Relaxed crystal structures

KZnCrO3 (R3m), relaxed in r2SCAN:
{"group": "R3m", "cell": {"a": 3.098, "c": 25.898}, "sites": [["K", "3a", 0, 0, 0.5906], ["Zn", "3a", 0, 0, 0.8174], ["Cr", "3a", 0, 0, 0.3717], ["O", "3a", 0, 0, 0], ["O", "3a", 0, 0, 0.7422], ["O", "3a", 0, 0, 0.1822]]}

KCdCrO3 (P3m1), relaxed in r2SCAN:
{"group": "P3m1", "cell": {"a": 3.165, "c": 8.781}, "sites": [["O", "1a", 0, 0, 0], ["Cr", "1b", "1/3", "2/3", 0.106], ["O", "1c", "2/3", "1/3", 0.2208], ["Cd", "1a", 0, 0, 0.4245], ["O", "1b", "1/3", "2/3", 0.5583], ["K", "1c", "2/3", "1/3", 0.7643]]}

K2CrS2 (Immm), relaxed in r2SCAN:
{"group": "Immm", "cell": {"a": 9.422, "b": 7.331, "c": 3.634}, "sites": [["K", "4e", 0.3191, 0, 0], ["Cr", "2c", 0.5, 0.5, 0], ["S", "4g", 0, 0.2201, 0]]}

K2CrO2 (Immm), relaxed in r2SCAN:
{"group": "Immm", "cell": {"a": 8.916, "b": 6.11, "c": 3.023}, "sites": [["K", "4e", 0.3365, 0, 0], ["Cr", "2c", 0.5, 0.5, 0], ["O", "4g", 0, 0.2179, 0]]}

K2CrH2O (Immm), relaxed in r2SCAN:
{"group": "Immm", "cell": {"a": 3.914, "b": 3.884, "c": 13.25}, "sites": [["Cr", "2a", 0, 0, 0], ["O", "2b", 0.5, 0, 0], ["H", "4i", 0, 0, 0.139], ["K", "4i", 0, 0, 0.358]]}

KCrN2H2 (R-3m), relaxed in r2SCAN:
{"group": "R-3m", "cell": {"a": 3.324, "c": 18.678}, "sites": [["K", "3a", 0, 0, 0], ["Cr", "3b", 0, 0, 0.5], ["N", "6c", 0, 0, 0.2181], ["H", "6c", 0, 0, 0.2724]]}

KZnCrO3 (R3m), relaxed in r2SCAN:
{"group": "R3m", "cell": {"a": 3.101, "c": 51.673}, "sites": [["K", "3a", 0, 0, 0.8484], ["K", "3a", 0, 0, 0.2957], ["Zn", "3a", 0, 0, 0.4094], ["Zn", "3a", 0, 0, 0.1284], ["Cr", "3a", 0, 0, 0.6863], ["Cr", "3a", 0, 0, 0.5723], ["O", "3a", 0, 0, 0.0005], ["O", "3a", 0, 0, 0.3716], ["O", "3a", 0, 0, 0.0906], ["O", "3a", 0, 0, 0.4774], ["O", "3a", 0, 0, 0.2198], ["O", "3a", 0, 0, 0.925]]}
